Relaxed surfaces of Ba4Au3Ge20 (Pm-3n)

Miller indices refer to the conventional cell with roughly a = 11.0 Å. A slab's termination, or an adsorbate's site, needn't be the most stable one. Unless it was free, the lattice is the bulk crystal's, which may come from another functional.

A (110) slab (12 Au, 16 Ba and 80 Ge atoms), relaxed in r2SCAN+rVV10:
108
Lattice="10.7893 0 0 0 15.2583 0 0 0 31.0583" pbc="T T F"
Ge 10.733 9.29 8.293
Ge 5.451 13.598 8.293
Au 2.697 3.815 8.494
Ba 2.697 11.444 8.538
Ge 1.9 7.746 8.757
Ge 3.495 15.142 8.757
Ge 9.044 7.65 9.024
Ge 7.14 15.238 9.024
Ge 6.843 2.447 9.141
Ge 9.341 5.182 9.141
Ge 4.328 2.185 9.254
Ge 1.067 5.444 9.254
Ba 0.034 2.004 10.085
Ba 5.36 5.625 10.085
Au 5.327 9.405 10.223
Au 0.068 13.483 10.223
Ge 10.692 10.959 10.251
Ge 5.492 11.929 10.251
Ge 3.128 8.46 10.791
Ge 7.56 8.484 10.797
Ge 2.266 14.428 10.791
Ge 8.624 14.404 10.797
Ge 3.452 2.784 11.606
Ge 7.387 2.774 11.6
Ge 1.943 4.845 11.606
Ge 8.797 4.855 11.6
Ba 0.028 7.632 11.744
Ge 8.803 10.43 11.749
Ge 1.902 10.465 11.743
Ge 3.492 12.423 11.743
Ge 7.381 12.457 11.749
Ba 5.367 15.256 11.744
Ge 2.101 0.932 12.627
Ge 8.724 0.905 12.609
Ge 3.294 6.697 12.627
Ge 7.46 6.724 12.609
Ge 5.415 3.237 13.112
Ge 10.769 4.392 13.112
Au 0.004 1.935 13.636
Au 5.39 5.694 13.636
Ba 5.343 9.498 13.671
Ba 0.052 13.389 13.671
Ge 1.252 9.968 14.089
Ge 9.522 9.958 14.079
Ge 4.143 12.92 14.089
Ge 6.662 12.929 14.079
Ge 3.438 0.026 14.522
Ge 7.386 0.025 14.512
Ge 1.956 7.603 14.522
Ge 8.798 7.604 14.512
Ge 5.414 1.488 14.945
Ge 10.77 6.141 14.945
Ba 2.697 3.815 15.529
Ba 8.092 3.815 15.53
Au 2.697 11.444 15.535
Au 8.092 11.444 15.523
Ge 0.02 1.488 16.113
Ge 5.375 6.141 16.113
Ge 1.992 0.025 16.546
Ge 8.833 0.026 16.536
Ge 3.403 7.604 16.546
Ge 7.351 7.603 16.536
Ge 4.127 9.958 16.98
Ge 6.647 9.968 16.969
Ge 1.268 12.929 16.98
Ge 9.537 12.92 16.969
Au 5.399 1.935 17.423
Au 10.785 5.694 17.423
Ba 10.737 9.498 17.388
Ba 5.447 13.389 17.388
Ge 0.021 3.237 17.946
Ge 5.374 4.392 17.946
Ge 3.33 0.905 18.449
Ge 7.495 0.932 18.432
Ge 2.065 6.724 18.449
Ge 8.688 6.697 18.432
Ba 5.422 7.632 19.315
Ge 3.408 10.43 19.31
Ge 7.297 10.465 19.315
Ge 8.887 12.423 19.315
Ge 1.986 12.457 19.31
Ba 10.762 15.256 19.315
Ge 1.992 2.774 19.458
Ge 8.847 2.784 19.452
Ge 7.337 4.845 19.452
Ge 3.402 4.855 19.458
Ge 2.166 8.484 20.261
Ge 8.523 8.46 20.267
Ge 3.229 14.404 20.261
Ge 7.661 14.428 20.267
Au 10.722 9.405 20.835
Ge 5.297 10.959 20.807
Ge 0.098 11.929 20.807
Au 5.462 13.483 20.835
Ba 5.429 2.004 20.974
Ba 10.755 5.625 20.974
Ge 9.723 2.185 21.804
Ge 6.461 5.444 21.804
Ge 1.448 2.447 21.917
Ge 3.946 5.182 21.917
Ge 3.65 7.65 22.034
Ge 1.745 15.238 22.034
Ge 7.295 7.746 22.302
Ge 8.889 15.142 22.302
Ba 8.092 11.444 22.52
Au 8.092 3.815 22.564
Ge 5.339 9.29 22.765
Ge 0.056 13.598 22.765

A (211) slab (18 Au, 24 Ba and 120 Ge atoms), relaxed in r2SCAN+rVV10 with the first 54 atoms held:
162
Lattice="15.2583 0 0 0 18.6876 0 0 0 28.4991" pbc="T T F"
Ge 2.354 8.88 12.305
Ge 12.904 18.224 12.305
Ge 0 0.31 12.634
Ba 3.815 1.557 12.634
Au 11.444 1.557 12.634
Ge 0 2.804 12.634
Ba 0 6.229 12.634
Ge 0 9.654 12.634
Au 3.815 10.901 12.634
Ba 11.444 10.901 12.634
Ge 0 12.148 12.634
Ba 0 15.573 12.634
Ge 12.904 3.579 12.964
Ge 2.354 12.922 12.964
Ge 3.246 5.035 13.478
Ge 12.012 14.379 13.478
Au 5.722 4.672 13.735
Ba 9.536 4.672 13.735
Ba 5.722 14.016 13.735
Au 9.536 14.016 13.735
Ge 7.629 1.142 13.81
Ge 8.521 8.15 13.805
Ge 7.629 10.485 13.81
Ge 6.737 17.493 13.805
Ge 2.797 7.371 14.249
Ge 12.462 7.371 14.249
Ge 2.797 16.715 14.249
Ge 12.462 16.715 14.249
Ge 1.462 3.579 14.508
Ge 13.796 12.922 14.508
Ge 9.984 1.194 14.65
Ge 5.275 10.538 14.65
Ge 6.737 6.693 14.835
Ge 14.366 8.88 14.838
Ge 8.521 16.037 14.835
Ge 0.892 18.224 14.838
Ge 12.904 5.035 15.023
Ge 2.354 14.379 15.023
Ge 6.167 2.651 15.165
Ge 9.092 11.994 15.165
Ge 4.833 8.202 15.424
Ge 10.426 8.202 15.424
Ge 4.833 17.546 15.424
Ge 10.426 17.546 15.424
Au 1.907 1.557 15.938
Ba 13.351 1.557 15.938
Ge 0 5.087 15.863
Ge 0.892 7.423 15.868
Ba 1.907 10.901 15.938
Au 13.351 10.901 15.938
Ge 0 14.431 15.863
Ge 14.366 16.767 15.868
Ge 4.383 1.194 16.194
Ge 10.876 10.538 16.194
Ge 4.701 5.543 7.807
Ge 10.558 14.887 7.807
Ba 7.665 3.198 8.177
Ba 7.594 12.541 8.177
Ge 10.284 0.942 8.422
Ge 6.865 6.58 8.447
Ge 7.102 9.021 8.356
Ge 4.974 10.286 8.422
Ge 8.393 15.924 8.447
Ge 8.156 18.365 8.356
Ba 11.402 7.684 8.681
Ba 3.857 17.028 8.681
Ge 4.563 1.678 8.814
Ge 10.695 11.021 8.814
Au 4.421 7.856 8.935
Au 10.837 17.2 8.935
Ge 15.24 7.389 9.154
Ge 0.019 16.733 9.154
Ge 14.273 5.017 9.253
Ge 0.985 14.36 9.253
Ba 13.375 1.516 9.618
Ba 1.883 10.86 9.618
Au 2.199 1.532 9.676
Ge 10.371 4.478 9.655
Au 13.06 10.876 9.676
Ge 4.887 13.821 9.655
Ge 4.753 3.996 9.816
Ge 10.506 13.34 9.816
Ge 6.377 0.415 10.044
Ge 8.881 9.759 10.044
Ge 2.321 7.353 10.207
Ge 12.937 16.697 10.207
Ge 0.803 3.553 10.361
Ge 8.313 5.811 10.388
Ge 14.455 12.896 10.361
Ge 6.945 15.154 10.388
Ge 10.003 2.171 10.602
Ge 5.256 11.514 10.602
Ge 13.862 8.76 10.776
Ge 1.396 18.103 10.776
Ge 2.742 4.969 10.989
Ge 12.411 5.12 11.013
Ge 12.516 14.313 10.989
Ge 2.847 14.464 11.013
Ge 6.652 4.271 11.436
Ge 8.606 13.615 11.436
Ge 7.652 2.002 11.468
Au 9.486 7.744 11.534
Ge 7.606 11.346 11.468
Au 5.772 17.088 11.534
Ba 5.799 7.993 11.776
Ba 9.46 17.336 11.776
Ge 11.982 7.439 11.858
Ge 3.276 16.783 11.858
Ge 9.858 2.628 16.722
Ge 5.401 11.972 16.722
Au 11.37 4.629 16.934
Ba 3.963 4.82 16.87
Au 3.889 13.973 16.934
Ba 11.296 14.164 16.87
Ba 7.6 0.059 17.001
Ba 7.658 9.403 17.001
Ge 7.512 3.428 17.102
Ge 7.567 5.949 17.079
Ge 7.746 12.771 17.102
Ge 7.692 15.293 17.079
Ge 9.961 6.704 17.357
Ge 5.298 16.048 17.357
Ge 4.303 8.225 17.94
Ge 10.955 17.569 17.94
Ba 13.398 7.839 18.06
Ba 1.86 17.183 18.06
Ge 0.743 1.914 18.188
Ge 15.182 4.232 18.21
Au 1.811 7.755 18.222
Ge 14.515 11.258 18.188
Ge 0.076 13.575 18.21
Au 13.448 17.099 18.222
Ge 4.739 1.078 18.69
Ge 10.307 1.184 18.728
Ge 10.519 10.422 18.69
Ge 4.951 10.528 18.728
Ge 6.177 6.868 18.968
Ge 9.082 16.212 18.968
Ge 12.877 4.602 19.074
Ge 2.381 13.945 19.074
Ge 14.24 0.538 19.211
Ge 1.018 9.881 19.211
Ge 12.498 2.236 19.262
Ge 6.67 2.543 19.334
Ge 2.76 11.58 19.262
Ge 8.588 11.887 19.334
Ge 1.612 5.578 19.369
Ge 13.646 14.922 19.369
Ge 10.138 8.058 19.528
Ge 5.121 17.401 19.528
Ge 2.747 2.35 19.557
Ge 12.511 11.694 19.557
Ba 9.485 4.542 19.858
Ba 5.774 13.886 19.858
Au 5.62 4.693 19.991
Au 9.639 14.036 19.991
Ge 7.75 8.39 20.079
Ge 7.508 17.734 20.079
Ge 8.497 1.254 20.516
Ge 6.762 10.597 20.516
Ge 3.232 4.405 20.73
Ge 12.027 13.749 20.73

A (111) slab (12 Au, 16 Ba and 80 Ge atoms), relaxed in r2SCAN+rVV10 with the first 45 atoms held:
108
Lattice="15.2583 0 0 7.6292 13.2141 0 0 0 28.8794" pbc="T T F"
Ge 2.797 1.615 12.467
Ge 12.462 1.615 12.467
Ge 14.366 3.234 12.519
Ge 7.629 9.985 12.467
Ge 20.533 10.825 12.519
Ge 10.876 12.37 12.519
Au 13.351 5.506 12.882
Ba 17.166 5.506 12.882
Ba 11.444 8.809 12.882
Au 19.073 8.809 12.882
Au 13.351 12.113 12.882
Ba 17.166 12.113 12.882
Ge 6.737 1.171 13.246
Ge 10.876 5.249 13.246
Ge 5.275 6.794 13.246
Ge 4.833 2.79 13.298
Ge 10.426 2.79 13.298
Ge 7.629 7.634 13.298
Ge 16.15 2.204 13.976
Ge 9.092 11.34 13.976
Ge 20.533 12.885 13.976
Ge 15.258 8.809 14.129
Ba 7.629 4.405 14.44
Ge 0 0 14.75
Ge 14.366 6.606 14.904
Ge 17.613 9.139 14.904
Ge 13.796 10.684 14.904
Ge 7.629 1.175 15.581
Ge 9.984 2.015 15.634
Ge 4.383 3.56 15.634
Ge 4.833 6.019 15.581
Ge 10.426 6.019 15.581
Ge 8.521 7.638 15.634
Ba 3.815 0 15.997
Au 11.444 0 15.997
Au 1.907 3.304 15.997
Ba 13.351 3.304 15.997
Ba 5.722 9.911 15.997
Au 9.536 9.911 15.997
Ge 16.15 5.576 16.36
Ge 12.462 7.195 16.413
Ge 18.055 7.195 16.413
Ge 12.012 9.654 16.36
Ge 17.613 11.199 16.36
Ge 15.258 12.039 16.413
Ge 0 0 8.244
Ge 2.445 0.31 8.511
Ge 13.768 1.963 8.511
Ge 6.675 10.942 8.511
Ge 17.715 6.526 9.289
Ge 12.053 7.824 9.289
Ge 16.007 12.078 9.289
Ge 15.524 5.63 9.687
Ge 12.372 10.169 9.687
Ge 17.879 10.63 9.687
Ba 5.604 0.914 10.027
Ba 11.665 4.397 10.027
Ba 5.618 7.904 10.027
Au 9.559 0.929 10.099
Ge 12.072 0.893 10.06
Ge 2.367 2.314 10.06
Ge 15.278 3.185 10.136
Au 3.655 4.471 10.099
Au 9.674 7.813 10.099
Ge 8.449 10.008 10.06
Ge 10.377 11.605 10.136
Ge 20.12 11.639 10.136
Ge 7.629 4.405 10.635
Ge 13.824 6.991 10.853
Ge 17.55 8.476 10.853
Ge 14.401 10.961 10.853
Ba 0 0 11.396
Ge 15.258 8.809 11.643
Ge 8.437 2.326 11.813
Ge 5.425 4.745 11.813
Ge 9.026 6.143 11.813
Ge 6.231 2.651 17.065
Ge 9.847 4.071 17.065
Ge 6.809 6.493 17.065
Ge 0 0 17.202
Ba 15.258 8.809 17.479
Ge 12.951 0.286 18.034
Ge 1.401 1.856 18.034
Ge 8.535 11.073 18.034
Ge 7.629 4.405 18.195
Ba 9.567 0.93 18.813
Au 5.558 0.999 18.779
Au 11.614 4.314 18.779
Ba 3.651 4.464 18.813
Ge 15.237 5.624 18.764
Ge 12.891 6.485 18.819
Ba 9.669 7.82 18.813
Au 5.716 7.901 18.779
Ge 18.455 7.921 18.819
Ge 12.51 10.421 18.764
Ge 18.028 10.384 18.764
Ge 14.429 12.022 18.819
Ge 14.957 3.189 19.288
Ge 20.277 11.358 19.288
Ge 10.542 11.881 19.288
Ge 3.196 1.045 19.613
Ge 12.756 2.246 19.613
Ge 6.936 9.924 19.613
Ge 16.76 6.849 20.371
Ge 12.81 8.489 20.371
Ge 16.205 11.09 20.371
Ba 0 0 20.643
Ge 15.258 8.809 20.633

A (210) slab (18 Au, 24 Ba and 120 Ge atoms), relaxed in r2SCAN+rVV10 with the first 60 atoms held:
162
Lattice="10.7893 0 0 0 24.1255 0 0 0 29.9566" pbc="T T F"
Ge 1.261 6.314 12.406
Ge 9.528 6.314 12.406
Ge 3.417 14.716 12.725
Ge 7.372 14.716 12.725
Ba 0 9.65 13.047
Ge 2.065 12.627 12.969
Ge 8.724 12.627 12.969
Au 5.395 21.713 13.047
Ge 5.395 2.052 13.124
Ge 4.133 9.085 13.33
Ge 6.656 9.085 13.33
Ge 1.977 16.647 13.369
Ge 8.812 16.647 13.369
Ge 3.33 20.429 13.689
Ge 7.46 20.429 13.689
Ge 0 22.843 13.892
Ge 3.417 3.297 14.013
Ge 7.372 3.297 14.013
Au 0 1.206 14.253
Au 2.697 7.238 14.253
Au 8.092 7.238 14.253
Au 0 13.269 14.253
Ge 5.395 14.68 14.255
Ba 0 19.3 14.253
Ge 5.395 23.921 14.252
Ge 3.417 11.178 14.494
Ge 7.372 11.178 14.494
Ge 0 15.758 14.614
Ge 3.33 18.172 14.817
Ge 7.46 18.172 14.817
Ge 1.977 21.953 15.138
Ge 8.812 21.953 15.138
Ge 4.133 5.391 15.177
Ge 6.656 5.391 15.177
Ge 5.395 12.424 15.383
Ge 2.065 1.848 15.538
Ge 8.724 1.848 15.538
Ba 0 4.825 15.46
Au 5.395 16.888 15.46
Ge 3.417 23.885 15.782
Ge 7.372 23.885 15.782
Ge 1.261 8.161 16.1
Ge 9.528 8.161 16.1
Ge 1.977 10.535 16.425
Ge 8.812 10.535 16.425
Ge 0 12.064 16.461
Ba 5.395 2.413 16.666
Ba 5.395 8.444 16.666
Ba 2.697 14.475 16.666
Ba 8.092 14.475 16.666
Ba 5.395 20.507 16.666
Ge 0 16.886 16.871
Ge 1.977 18.416 16.906
Ge 8.812 18.416 16.906
Ge 1.261 20.79 17.231
Ge 9.528 20.79 17.231
Ge 3.417 5.066 17.55
Ge 7.372 5.066 17.55
Ge 2.065 2.977 17.794
Ge 8.724 2.977 17.794
Ge 3.245 0.058 8.296
Ge 7.544 0.058 8.296
Ge 4.187 18.773 8.347
Ge 6.602 18.773 8.347
Ge 1.937 22.201 8.263
Ge 8.852 22.201 8.263
Au 5.395 7.003 8.531
Ba 0 19.545 8.607
Ge 2.113 2.133 8.719
Ge 8.676 2.133 8.719
Ge 3.196 5.941 8.7
Ge 7.593 5.941 8.7
Ge 5.395 11.842 8.698
Ge 3.297 13.088 8.99
Ge 7.493 13.088 8.99
Ba 0 4.896 9.237
Ge 0 8.647 9.173
Ge 5.395 9.417 9.271
Ge 5.395 0.166 9.421
Au 2.908 17.044 9.551
Au 7.881 17.044 9.551
Ge 3.511 20.814 9.616
Ge 7.278 20.814 9.616
Au 0 23.092 9.724
Ge 0 1.465 9.807
Ge 3.388 3.825 10.014
Ge 7.402 3.825 10.014
Au 0 11.026 10.01
Ge 1.937 7.494 10.316
Ge 8.852 7.494 10.316
Ge 4.138 15.033 10.322
Ge 6.652 15.033 10.322
Au 5.395 2.378 10.646
Ge 5.395 22.098 10.568
Ge 2.298 11.557 10.681
Ge 8.491 11.557 10.681
Ge 3.497 9.357 10.9
Ge 7.293 9.357 10.9
Ba 0 14.453 10.857
Ge 1.255 17.765 11.266
Ge 9.535 17.765 11.266
Ge 2.046 20.135 11.555
Ge 8.743 20.135 11.555
Ge 0 21.601 11.681
Ba 2.696 0.056 11.842
Ba 8.093 0.056 11.842
Ba 5.395 18.182 11.835
Ba 5.395 6.02 11.854
Ba 5.395 12.106 11.94
Ge 0 2.486 12.081
Ge 1.997 3.983 12.09
Ge 8.792 3.983 12.09
Au 5.395 12.007 17.84
Ge 5.395 16.488 17.912
Ba 0 0.111 18.159
Ge 2.012 7.027 18.188
Ge 8.778 7.027 18.188
Ge 4.104 23.544 18.156
Ge 6.686 23.544 18.156
Ge 3.297 10.745 18.53
Ge 7.492 10.745 18.53
Ge 0 13.058 18.831
Ge 3.448 17.72 18.796
Ge 7.342 17.72 18.796
Au 0 3.723 18.929
Au 0 15.534 18.9
Ba 0 9.691 19.005
Ge 5.395 14.238 19.019
Ge 5.395 4.981 19.106
Au 2.666 21.655 19.153
Au 8.123 21.655 19.153
Ge 3.442 1.524 19.4
Ge 7.347 1.524 19.4
Ge 0 6.188 19.374
Ge 3.239 8.529 19.756
Ge 7.55 8.529 19.756
Au 5.395 7.318 20.032
Ba 0 19.24 20.002
Ge 4.193 19.785 19.97
Ge 6.596 19.785 19.97
Ge 1.98 12.194 20.124
Ge 8.809 12.194 20.124
Ge 2.039 16.169 20.175
Ge 8.75 16.169 20.175
Ge 5.395 2.778 20.419
Ge 3.402 14.199 20.531
Ge 7.388 14.199 20.531
Ge 0 2.253 21.013
Ba 2.526 4.656 20.997
Ba 8.263 4.656 20.997
Ge 1.213 22.621 20.984
Ge 9.577 22.621 20.984
Ba 5.395 11.28 21.101
Ba 5.395 22.814 21.09
Ge 1.926 0.817 21.26
Ge 8.863 0.817 21.26
Ba 5.395 16.727 21.369
Ge 1.687 8.79 21.652
Ge 9.102 8.79 21.652
Ge 0 6.971 21.826
Ge 1.293 11.131 22.31
Ge 9.496 11.131 22.31

A (211) slab (18 Au, 24 Ba and 120 Ge atoms), relaxed in r2SCAN+rVV10 with the first 66 atoms held:
162
Lattice="15.2583 0 0 0 18.6876 0 0 0 29.3435" pbc="T T F"
Ge 2.354 8.88 12.305
Ge 12.904 18.224 12.305
Ge 0 0.31 12.634
Ba 3.815 1.557 12.634
Au 11.444 1.557 12.634
Ge 0 2.804 12.634
Ba 0 6.229 12.634
Ge 0 9.654 12.634
Au 3.815 10.901 12.634
Ba 11.444 10.901 12.634
Ge 0 12.148 12.634
Ba 0 15.573 12.634
Ge 12.904 3.579 12.964
Ge 2.354 12.922 12.964
Ge 3.246 5.035 13.478
Ge 12.012 14.379 13.478
Au 5.722 4.672 13.735
Ba 9.536 4.672 13.735
Ba 5.722 14.016 13.735
Au 9.536 14.016 13.735
Ge 7.629 1.142 13.81
Ge 8.521 8.15 13.805
Ge 7.629 10.485 13.81
Ge 6.737 17.493 13.805
Ge 2.797 7.371 14.249
Ge 12.462 7.371 14.249
Ge 2.797 16.715 14.249
Ge 12.462 16.715 14.249
Ge 1.462 3.579 14.508
Ge 13.796 12.922 14.508
Ge 9.984 1.194 14.65
Ge 5.275 10.538 14.65
Ge 6.737 6.693 14.835
Ge 14.366 8.88 14.838
Ge 8.521 16.037 14.835
Ge 0.892 18.224 14.838
Ge 12.904 5.035 15.023
Ge 2.354 14.379 15.023
Ge 6.167 2.651 15.165
Ge 9.092 11.994 15.165
Ge 4.833 8.202 15.424
Ge 10.426 8.202 15.424
Ge 4.833 17.546 15.424
Ge 10.426 17.546 15.424
Au 1.907 1.557 15.938
Ba 13.351 1.557 15.938
Ge 0 5.087 15.863
Ge 0.892 7.423 15.868
Ba 1.907 10.901 15.938
Au 13.351 10.901 15.938
Ge 0 14.431 15.863
Ge 14.366 16.767 15.868
Ge 4.383 1.194 16.194
Ge 10.876 10.538 16.194
Ge 9.984 2.651 16.709
Ge 5.275 11.994 16.709
Ba 7.629 0 17.039
Ge 7.629 3.425 17.039
Ba 3.815 4.672 17.039
Au 11.444 4.672 17.039
Ge 7.629 5.919 17.039
Ba 7.629 9.344 17.039
Ge 7.629 12.769 17.039
Au 3.815 14.016 17.039
Ba 11.444 14.016 17.039
Ge 7.629 15.262 17.039
Ge 4.597 5.539 7.887
Ge 10.661 14.882 7.887
Ba 7.626 3.178 8.172
Ba 7.632 12.522 8.172
Ge 6.783 6.602 8.429
Ge 7.067 9.038 8.394
Ge 8.476 15.946 8.429
Ge 8.191 18.382 8.394
Ge 10.308 0.988 8.466
Ge 4.95 10.332 8.466
Ge 4.509 1.547 8.805
Ge 10.75 10.891 8.805
Au 4.394 7.889 8.966
Au 10.865 17.233 8.966
Ge 14.257 5.038 9.249
Ge 1.002 14.382 9.249
Ge 15.228 7.373 9.251
Ge 0.03 16.716 9.251
Ba 13.404 1.506 9.611
Ba 1.854 10.85 9.611
Au 2.18 1.633 9.696
Au 13.078 10.976 9.696
Ge 4.708 3.9 9.841
Ge 10.282 4.521 9.844
Ge 10.55 13.244 9.841
Ge 4.976 13.864 9.844
Ge 6.336 0.346 10.035
Ge 8.923 9.69 10.035
Ge 2.31 7.356 10.229
Ge 12.949 16.7 10.229
Ge 0.765 3.6 10.383
Ge 8.196 5.83 10.384
Ge 14.493 12.944 10.383
Ge 7.062 15.174 10.384
Ge 9.955 2.186 10.672
Ge 13.799 8.811 10.737
Ge 5.304 11.53 10.672
Ge 1.46 18.155 10.737
Ge 2.74 4.973 10.993
Ge 12.416 5.18 11.005
Ge 12.518 14.317 10.993
Ge 2.843 14.524 11.005
Ge 6.618 4.227 11.433
Ge 8.641 13.571 11.433
Ge 7.606 1.948 11.464
Au 9.459 7.68 11.543
Ge 7.653 11.292 11.464
Au 5.799 17.024 11.543
Ge 11.957 7.486 11.805
Ba 5.774 8.037 11.784
Ge 3.301 16.83 11.805
Ba 9.484 17.381 11.784
Ge 9.977 6.723 17.359
Ge 5.281 16.067 17.359
Ge 4.329 8.218 17.845
Ge 10.93 17.561 17.845
Ba 13.357 7.738 17.995
Ba 1.901 17.082 17.995
Ge 0.812 1.886 18.23
Ge 15.182 4.197 18.221
Au 1.808 7.73 18.219
Ge 14.447 11.23 18.23
Ge 0.076 13.541 18.221
Au 13.45 17.074 18.219
Ge 4.808 1.127 18.697
Ge 10.347 1.173 18.72
Ge 4.912 10.516 18.72
Ge 10.451 10.471 18.697
Ge 6.245 6.846 18.901
Ge 9.013 16.189 18.901
Ge 12.901 4.511 19.16
Ge 2.357 13.854 19.16
Ge 14.311 0.489 19.316
Ge 6.724 2.632 19.302
Ge 0.947 9.833 19.316
Ge 8.534 11.976 19.302
Ge 12.56 2.127 19.364
Ge 2.698 11.471 19.364
Ge 1.54 5.554 19.463
Ge 10.113 8.098 19.523
Ge 13.719 14.898 19.463
Ge 5.146 17.442 19.523
Ge 2.779 2.225 19.7
Ge 12.48 11.569 19.7
Ba 9.523 4.596 19.876
Ba 5.735 13.94 19.876
Au 5.533 4.749 20.01
Au 9.725 14.093 20.01
Ge 7.731 8.318 20.242
Ge 7.527 17.662 20.242
Ge 8.524 1.256 20.495
Ge 6.734 10.6 20.495
Ge 3.174 4.335 20.814
Ge 12.084 13.678 20.814
Ba 3.693 7.712 20.935
Ba 11.565 17.056 20.935
